Relaxed crystal structures

Zn2InCrS5 (P63/mmc), relaxed in r2SCAN+rVV10:
{"group": "P6_3/mmc", "cell": {"a": 3.891, "c": 27.52}, "sites": [["Zn", "4f", "1/3", "2/3", 0.1345], ["In", "2a", 0, 0, 0], ["Cr", "2b", 0, 1, 0.25], ["S", "2c", "2/3", "1/3", 0.75], ["S", "4e", 0, 0, 0.1609], ["S", "4f", "1/3", "2/3", 0.05]]}

Zn2InCrS5 (P3m1), relaxed in r2SCAN+rVV10:
{"group": "P3m1", "cell": {"a": 3.75, "c": 14.995}, "sites": [["Cr", "1a", 0, 0, 0], ["S", "1b", "1/3", "2/3", 0.0817], ["Zn", "1b", "1/3", "2/3", 0.2305], ["S", "1a", 0, 0, 0.2918], ["In", "1a", 0, 0, 0.4578], ["S", "1c", "2/3", "1/3", 0.5331], ["S", "1a", 0, 0, 0.7128], ["Zn", "1c", "2/3", "1/3", 0.7608], ["S", "1c", "2/3", "1/3", 0.9225]]}

Zn2In2S5 (P3m1), relaxed in r2SCAN+rVV10:
{"group": "P3m1", "cell": {"a": 3.865, "c": 15.161}, "sites": [["In", "1a", 0, 0, 0], ["S", "1b", "1/3", "2/3", 0.0981], ["Zn", "1b", "1/3", "2/3", 0.2452], ["S", "1a", 0, 0, 0.3019], ["In", "1a", 0, 0, 0.4661], ["S", "1c", "2/3", "1/3", 0.5333], ["S", "1a", 0, 0, 0.7109], ["Zn", "1c", "2/3", "1/3", 0.7522], ["S", "1c", "2/3", "1/3", 0.9149]]}

Zn2InCrS5 (Pc), relaxed in r2SCAN+rVV10:
{"group": "Pc", "cell": {"a": 15.341, "b": 7.495, "c": 6.483, "beta": 90}, "sites": [["Cr", "2a", 0, 0.1234, 0], ["Cr", "2a", 0.0002, 0.6268, 0.0031], ["S", "2a", 0.0778, 0.1252, 0.3349], ["S", "2a", 0.0778, 0.6247, 0.335], ["Zn", "2a", 0.2286, 0.1288, 0.3374], ["Zn", "2a", 0.2288, 0.6209, 0.3319], ["S", "2a", 0.2795, 0.1257, 0.0007], ["S", "2a", 0.2835, 0.6246, 0.0016], ["In", "2a", 0.4453, 0.1341, 0.0039], ["Zn", "2a", 0.437, 0.6193, -0.0007], ["S", "2a", 0.5022, 0.1382, 0.6546], ["S", "2a", 0.4993, 0.6082, 0.681], ["S", "2a", 0.7058, 0.1068, 0.9872], ["S", "2a", 0.7015, 0.6393, 0.0158], ["Zn", "2a", 0.7689, 0.1196, 0.6696], ["In", "2a", 0.7577, 0.6342, 0.6656], ["S", "2a", 0.9219, 0.1248, 0.6678], ["S", "2a", 0.9231, 0.6254, 0.6684]]}

Zn2InCrS5 (I4122), relaxed in r2SCAN+rVV10:
{"group": "I4_122", "cell": {"a": 7.316, "c": 53.032}, "sites": [["In", "8d", 0.275, 0.275, 0], ["Zn", "8e", -0.2498, 0.2498, 0], ["S", "16g", 0.2456, -0.0009, 0.0266], ["S", "16g", 0.2507, 0.5231, 0.0292], ["Zn", "8c", 0, 0, 0.0542], ["Zn", "8c", 0.5, 0, 0.0512], ["Cr", "16g", 0.2551, 0.5022, 0.0743], ["S", "16g", 0.0009, 0.2776, 0.0758], ["S", "16g", 0.4988, 0.2623, 0.077], ["Zn", "8c", 0.5, 0, 0.1052], ["In", "8f", 0.0013, 0.25, 0.125], ["S", "16g", 0.2444, -0.0008, 0.1299]]}

Zn2InCrS5 (P3m1), relaxed in r2SCAN+rVV10:
{"group": "P3m1", "cell": {"a": 7.386, "c": 30.048}, "sites": [["S", "1a", 0, 0, 0], ["S", "3d", 0.5029, 0.4971, 0.0028], ["In", "1c", "2/3", "1/3", 0.0547], ["In", "3d", 0.1647, 0.8353, 0.0502], ["S", "1b", "1/3", "2/3", 0.097], ["S", "3d", 0.8404, 0.1596, 0.1008], ["Cr", "1a", 0, 0, 0.1499], ["Zn", "1b", "1/3", "2/3", 0.174], ["S", "1c", "2/3", "1/3", 0.2009], ["S", "3d", 0.1523, 0.8477, 0.1969], ["Cr", "3d", 0.8298, 0.1702, 0.2413], ["S", "1a", 0, 0, 0.2819], ["S", "3d", 0.5114, 0.4886, 0.2851], ["Zn", "1b", "1/3", "2/3", 0.3079], ["Cr", "1c", "2/3", "1/3", 0.3312], ["Zn", "1a", 0, 0, 0.3578], ["S", "1b", "1/3", "2/3", 0.3855], ["S", "3d", 0.8181, 0.1819, 0.3812], ["Cr", "3d", 0.5015, 0.4985, 0.4253], ["S", "1c", "2/3", "1/3", 0.468], ["S", "3d", 0.1745, 0.8255, 0.4684], ["Zn", "1a", 0, 0, 0.4927], ["In", "1b", "1/3", "2/3", 0.5215], ["Zn", "1c", "2/3", "1/3", 0.5455], ["S", "1a", 0, 0, 0.5725], ["S", "3d", 0.4964, 0.5036, 0.5759], ["Zn", "3d", 0.1619, 0.8381, 0.6051], ["S", "1c", "2/3", "1/3", 0.6725], ["S", "3d", 0.1459, 0.8541, 0.6827], ["In", "3d", 0.4977, 0.5023, 0.7109], ["S", "1a", 0, 0, 0.7859], ["S", "3d", 0.5015, 0.4985, 0.7932], ["Zn", "1b", "1/3", "2/3", 0.8222], ["Zn", "3d", 0.8444, 0.1556, 0.8208], ["S", "1b", "1/3", "2/3", 0.8983], ["S", "3d", 0.8329, 0.1671, 0.8967], ["Zn", "1a", 0, 0, 0.9251], ["Zn", "3d", 0.5016, 0.4984, 0.9269]]}

Zn2InCrS5 (Cm), relaxed in r2SCAN+rVV10:
{"group": "Cm", "cell": {"a": 12.837, "b": 7.371, "c": 30.063, "beta": 90.3}, "sites": [["S", "2a", 0, 0, 0.001], ["S", "2a", 0.5129, 0, 0.0062], ["S", "4b", 0.7455, 0.7684, 0.0057], ["Cr", "2a", 0.6686, 0, 0.053], ["In", "2a", 0.1651, 0, 0.0504], ["In", "4b", 0.9193, 0.246, 0.0518], ["S", "2a", 0.3334, 0, 0.0965], ["S", "2a", 0.8351, 0, 0.0999], ["S", "4b", 0.5862, 0.2506, 0.0994], ["Cr", "2a", 0.0069, 0, 0.1481], ["Zn", "2a", 0.3343, 0, 0.1731], ["S", "2a", 0.6506, 0, 0.1997], ["S", "2a", 0.1537, 0, 0.1981], ["S", "4b", 0.9316, 0.2369, 0.1935], ["In", "2a", 0.8256, 0, 0.239], ["Cr", "4b", 0.5815, 0.2441, 0.2431], ["S", "2a", 0.0022, 0, 0.2842], ["S", "2a", 0.5057, 0, 0.2882], ["S", "4b", 0.7349, 0.7619, 0.2901], ["Zn", "2a", 0.3257, 0, 0.312], ["Cr", "2a", 0.6611, 0, 0.336], ["Zn", "2a", -0.0038, 0, 0.3601], ["S", "2a", 0.3167, 0, 0.3895], ["S", "2a", 0.8142, 0, 0.3864], ["S", "4b", 0.5903, 0.2381, 0.3843], ["In", "2a", 0.4929, 0, 0.4311], ["Cr", "4b", 0.7432, 0.751, 0.4315], ["S", "2a", 0.6695, 0, 0.4744], ["S", "2a", 0.1723, 0, 0.4773], ["S", "4b", 0.8954, 0.2622, 0.4801], ["Zn", "2a", -0.0078, 0, 0.5006], ["Cr", "2a", 0.323, 0, 0.5269], ["Zn", "2a", 0.6624, 0, 0.5507], ["S", "2a", -0.0056, 0, 0.5788], ["S", "2a", 0.4849, 0, 0.5743], ["S", "4b", 0.7475, 0.7353, 0.5766], ["Zn", "2a", 0.1579, 0, 0.6089], ["Zn", "4b", 0.9121, 0.2486, 0.6072], ["S", "2a", 0.6624, 0, 0.6755], ["S", "2a", 0.1411, 0, 0.6863], ["S", "4b", 0.9222, 0.2207, 0.6848], ["In", "2a", 0.494, 0, 0.714], ["In", "4b", 0.7481, 0.7457, 0.7139], ["S", "2a", -0.0022, 0, 0.7883], ["S", "2a", 0.4986, 0, 0.7962], ["S", "4b", 0.7475, 0.7512, 0.7962], ["Zn", "2a", 0.3319, 0, 0.8265], ["Zn", "2a", 0.8429, 0, 0.8229], ["Zn", "4b", 0.5765, 0.2664, 0.8231], ["S", "2a", 0.3333, 0, 0.903], ["S", "2a", 0.8326, 0, 0.8987], ["S", "4b", 0.5834, 0.2489, 0.8988], ["Zn", "2a", -0.0004, 0, 0.9263], ["Zn", "2a", 0.5032, 0, 0.9302], ["Zn", "4b", 0.7481, 0.7555, 0.9298]]}

Zn2InCrS5 (Pc), relaxed in r2SCAN+rVV10:
{"group": "Pc", "cell": {"a": 15.915, "b": 7.5, "c": 6.487, "beta": 105.78}, "sites": [["Cr", "2a", -0.0003, 0.1234, -0.003], ["Cr", "2a", 0, 0.6268, 0], ["S", "2a", 0.0776, 0.1251, 0.3836], ["S", "2a", 0.0776, 0.6248, 0.384], ["Zn", "2a", 0.2285, 0.1288, 0.4823], ["Zn", "2a", 0.2286, 0.6209, 0.4869], ["S", "2a", 0.2792, 0.1256, 0.8525], ["S", "2a", 0.283, 0.6247, 0.8537], ["In", "2a", 0.4453, 0.134, 0.9599], ["Zn", "2a", 0.4367, 0.6193, 0.9588], ["S", "2a", 0.5021, 0.1383, 0.3472], ["S", "2a", 0.4991, 0.6081, 0.3186], ["S", "2a", 0.7056, 0.1068, 0.1499], ["S", "2a", 0.7015, 0.6394, 0.1187], ["Zn", "2a", 0.7687, 0.1196, 0.5093], ["In", "2a", 0.7573, 0.6342, 0.5063], ["S", "2a", 0.9217, 0.125, 0.613], ["S", "2a", 0.9228, 0.6252, 0.6137]]}

Zn2InCrS5 (Pm), relaxed in r2SCAN+rVV10:
{"group": "Pm", "cell": {"a": 15.909, "b": 3.75, "c": 6.49, "beta": 105.67}, "sites": [["Cr", "1a", 0, 0, 0], ["Cr", "1b", -0.0001, 0.5, 0.504], ["S", "1a", 0.0775, 0, 0.3864], ["S", "1b", 0.0777, 0.5, 0.8872], ["Zn", "1a", 0.2284, 0, 0.4809], ["Zn", "1b", 0.2288, 0.5, 0.9922], ["S", "1a", 0.2792, 0, 0.8523], ["S", "1b", 0.283, 0.5, 0.3575], ["In", "1a", 0.4452, 0, 0.9706], ["Zn", "1b", 0.4368, 0.5, 0.4531], ["S", "1a", 0.4973, 0, 0.3527], ["S", "1b", 0.5038, 0.5, 0.8172], ["S", "1b", 0.7074, 0.5, 0.6184], ["S", "1a", 0.6999, 0, 0.156], ["Zn", "1a", 0.7686, 0, 0.5198], ["In", "1b", 0.7575, 0.5, 0.0007], ["S", "1a", 0.9218, 0, 0.6164], ["S", "1b", 0.9229, 0.5, 0.1181]]}

Zn2InCrS5 (P21/c), relaxed in r2SCAN+rVV10:
{"group": "P2_1/c", "cell": {"a": 30.643, "b": 7.498, "c": 6.487, "beta": 89.98}, "sites": [["Cr", "4e", 0, 0.375, 0.2499], ["S", "4e", 0.0388, 0.3751, 0.5833], ["S", "4e", 0.0388, 0.8748, 0.5834], ["Zn", "4e", 0.1142, 0.3787, 0.5805], ["Zn", "4e", 0.1144, 0.871, 0.5859], ["S", "4e", 0.1396, 0.3757, 0.917], ["S", "4e", 0.1415, 0.8746, 0.9163], ["In", "4e", 0.2227, 0.3841, 0.9192], ["Zn", "4e", 0.2184, 0.8693, 0.9146], ["S", "4e", 0.2511, 0.3883, 0.5698], ["S", "4e", 0.2497, 0.8581, 0.5963], ["S", "4e", 0.353, 0.3568, 0.9026], ["S", "4e", 0.3508, 0.8893, 0.9311], ["Zn", "4e", 0.3845, 0.3696, 0.585], ["In", "4e", 0.3788, 0.8841, 0.5809], ["S", "4e", 0.4609, 0.3751, 0.5836], ["S", "4e", 0.4615, 0.8751, 0.5834], ["Cr", "4e", 0.4998, 0.3751, 0.2527]]}

Zn2In2S5 (Cm), no spin, relaxed in r2SCAN+rVV10:
{"group": "Cm", "cell": {"a": 13.089, "b": 7.565, "c": 30.873, "beta": 90.06}, "sites": [["Zn", "2a", 0.1693, 0, 0.067], ["Zn", "4b", 0.9142, 0.2587, 0.0696], ["S", "2a", 0.3307, 0, 0.0979], ["S", "2a", 0.8381, 0, 0.096], ["S", "4b", 0.5803, 0.2589, 0.0968], ["Zn", "2a", 0.6662, 0, 0.1226], ["In", "2a", 0.0002, 0, 0.1488], ["Zn", "2a", 0.3323, 0, 0.175], ["S", "2a", 0.6657, 0, 0.1995], ["S", "2a", 0.1605, 0, 0.1987], ["S", "4b", 0.9186, 0.2414, 0.1982], ["In", "2a", 0.8321, 0, 0.2471], ["In", "4b", 0.5826, 0.2493, 0.2472], ["S", "2a", -0.0008, 0, 0.2936], ["S", "2a", 0.5044, 0, 0.2951], ["S", "4b", 0.7467, 0.758, 0.2952], ["Zn", "2a", 0.3324, 0, 0.3209], ["In", "2a", 0.6661, 0, 0.3458], ["Zn", "2a", -0.0007, 0, 0.3706], ["S", "2a", 0.3326, 0, 0.3969], ["S", "2a", 0.8274, 0, 0.3953], ["S", "4b", 0.5854, 0.242, 0.3952], ["In", "2a", 0.4998, 0, 0.4442], ["In", "4b", 0.7493, 0.7503, 0.4442], ["S", "2a", 0.6665, 0, 0.4911], ["S", "2a", 0.1719, 0, 0.4922], ["S", "4b", 0.9135, 0.2582, 0.4919], ["Zn", "2a", -0.0006, 0, 0.5166], ["In", "2a", 0.3337, 0, 0.5427], ["Zn", "2a", 0.6673, 0, 0.569], ["S", "2a", -0.0019, 0, 0.5923], ["S", "2a", 0.4945, 0, 0.5933], ["S", "4b", 0.7533, 0.7412, 0.5942], ["Zn", "2a", 0.1604, 0, 0.622], ["Zn", "4b", 0.9203, 0.2451, 0.624], ["S", "2a", 0.6565, 0, 0.6879], ["S", "2a", 0.144, 0, 0.6969], ["S", "4b", 0.9286, 0.2339, 0.6984], ["Zn", "2a", 0.4948, 0, 0.7193], ["In", "4b", 0.7507, 0.7497, 0.7179], ["S", "2a", -0.0001, 0, 0.7989], ["S", "2a", 0.4996, 0, 0.7971], ["S", "4b", 0.7474, 0.7504, 0.7998], ["In", "2a", 0.6615, 0, 0.845], ["In", "2a", 0.1595, 0, 0.8458], ["In", "4b", 0.9197, 0.2478, 0.8421], ["S", "2a", 0.3324, 0, 0.8888], ["S", "2a", 0.831, 0, 0.89], ["S", "4b", 0.5819, 0.2464, 0.8927], ["Zn", "2a", 0.3282, 0, 0.963], ["In", "2a", 0.8226, 0, 0.9692], ["Zn", "4b", 0.5857, 0.2422, 0.9672], ["S", "2a", 0.6549, 0, 0.0014], ["S", "2a", 0.1649, 0, 0.9918], ["S", "4b", 0.9174, 0.2631, 0.9937]]}

Zn2In2S5 (P21/c), no spin, relaxed in r2SCAN+rVV10:
{"group": "P2_1/c", "cell": {"a": 30.936, "b": 7.703, "c": 6.665, "beta": 89.94}, "sites": [["In", "4e", 0.0001, 0.375, 0.25], ["S", "4e", 0.045, 0.3751, 0.583], ["S", "4e", 0.0449, 0.8748, 0.5832], ["Zn", "4e", 0.12, 0.3788, 0.5799], ["Zn", "4e", 0.1199, 0.871, 0.5854], ["S", "4e", 0.1429, 0.3758, 0.9164], ["S", "4e", 0.1447, 0.8743, 0.9155], ["In", "4e", 0.2255, 0.3831, 0.9189], ["Zn", "4e", 0.2212, 0.8686, 0.913], ["S", "4e", 0.2507, 0.3881, 0.5704], ["S", "4e", 0.2498, 0.8596, 0.5939], ["S", "4e", 0.3497, 0.3586, 0.9052], ["S", "4e", 0.3484, 0.889, 0.9296], ["Zn", "4e", 0.3784, 0.3687, 0.5868], ["In", "4e", 0.3733, 0.8832, 0.5803], ["S", "4e", 0.4547, 0.3752, 0.5864], ["S", "4e", 0.4553, 0.8746, 0.581], ["In", "4e", 0.4989, 0.3752, 0.254]]}
